Relaxed structures: P-3m1 SrMg2Sb2(10-11) on P-3m1 CaMg2Bi2(10-11)

1 cell of SrMg2Sb2(10-11) on 1 of CaMg2Bi2(10-11), with [1-210] along [1-210]; the film is strained by +0.4% and −1.7% in the plane and +0.4% along its normal. The learned potential PET-MAD placed the film on the substrate, for up to three pairs of terminations. DFT then relaxed up to 6 Å on each side of the interface, with the rest of the substrate held and the rest of the film rigid, and the same atoms of each slab alone.

The interface (14 Bi, 7 Ca, 28 Mg, 14 Sb and 7 Sr atoms), relaxed in r2SCAN+rVV10:
70
Lattice="4.7341 0 0 -2.367 8.6799 0 0 0 64" pbc="T T F"
Mg -0.006 2.019 7.77
Bi 2.361 3.544 8.074
Ca -0.004 5.809 8.633
Bi 2.362 8.034 8.709
Mg 2.362 0.822 9.582
Mg 2.368 3.849 10.999
Bi -0.001 5.39 11.813
Ca 2.368 7.703 12.057
Bi 2.367 1.271 12.466
Mg 0 2.792 13.201
Mg 0 5.819 14.68
Bi 2.367 7.34 15.416
Ca 2.367 0.934 15.747
Bi 0 3.208 16.079
Mg 2.367 4.729 16.815
Mg 2.367 7.755 18.294
Bi 2.367 0.596 19.029
Ca 0 2.87 19.361
Bi 2.367 5.144 19.693
Mg 0 6.665 20.428
Mg 2.367 1.012 21.907
Bi 0 2.533 22.643
Ca 2.367 4.807 22.975
Bi 0 7.081 23.307
Mg 2.367 8.602 24.042
Mg 0 2.949 25.521
Bi 2.367 4.469 26.257
Ca -0.005 6.738 26.588
Bi -0.004 0.328 26.92
Mg 2.364 1.85 27.634
Mg 2.367 4.857 29.133
Bi -0.002 6.377 29.874
Ca 2.358 8.634 30.236
Bi 2.36 2.244 30.494
Mg -0.006 3.763 31.274
Mg -0.012 6.76 32.766
Sb 2.353 8.172 33.499
Sr 2.354 1.84 33.832
Sb -0.014 4.207 34.091
Mg 2.353 5.622 34.852
Mg 2.352 8.602 36.339
Sb 2.35 1.34 37.132
Sr -0.018 3.702 37.414
Sb 2.348 6.053 37.676
Mg -0.02 7.48 38.469
Mg 2.35 1.773 39.956
Sb -0.018 3.199 40.747
Sr 2.349 5.552 41.027
Sb -0.019 7.91 41.309
Mg -0.02 0.657 42.102
Mg -0.017 3.63 43.589
Sb 2.349 5.056 44.38
Sr -0.018 7.41 44.66
Sb -0.019 1.087 44.942
Mg 2.347 2.514 45.735
Mg 2.35 5.487 47.221
Sb -0.018 6.913 48.013
Sr -0.018 0.587 48.293
Sb 2.348 2.944 48.575
Mg -0.02 4.372 49.368
Mg -0.017 7.345 50.854
Sb -0.018 0.09 51.646
Sr 2.35 2.429 51.935
Sb -0.017 4.809 52.212
Mg 2.351 6.247 53.008
Mg -0.011 0.614 54.447
Sb 2.354 1.975 55.325
Sr -0.012 4.284 55.504
Sb 2.356 6.652 55.869
Mg -0.012 8.065 56.23

The strained slab of P-3m1 SrMg2Sb2(10-11) alone (14 Mg, 14 Sb and 7 Sr atoms), relaxed in r2SCAN+rVV10:
35
Lattice="4.7341 0 0 -2.367 8.6799 0 0 0 38.4" pbc="T T F"
Mg -0.019 6.77 7.621
Sb 2.348 8.185 7.967
Sr 2.348 1.866 8.368
Sb -0.02 4.175 8.522
Mg 2.348 5.54 9.409
Mg 2.35 8.584 10.842
Sb 2.35 1.327 11.652
Sr -0.018 3.707 11.924
Sb 2.348 6.053 12.217
Mg -0.02 7.48 13.01
Mg 2.35 1.773 14.497
Sb -0.018 3.199 15.288
Sr 2.349 5.552 15.568
Sb -0.019 7.91 15.85
Mg -0.02 0.657 16.643
Mg -0.017 3.63 18.13
Sb 2.349 5.056 18.921
Sr -0.018 7.41 19.201
Sb -0.019 1.087 19.483
Mg 2.347 2.514 20.276
Mg 2.35 5.487 21.763
Sb -0.018 6.913 22.554
Sr -0.018 0.587 22.834
Sb 2.348 2.944 23.116
Mg -0.02 4.372 23.909
Mg -0.017 7.345 25.396
Sb -0.018 0.09 26.187
Sr 2.35 2.429 26.476
Sb -0.017 4.809 26.753
Mg 2.351 6.247 27.55
Mg -0.011 0.614 28.988
Sb 2.354 1.975 29.866
Sr -0.012 4.284 30.045
Sb 2.356 6.652 30.411
Mg -0.012 8.065 30.771
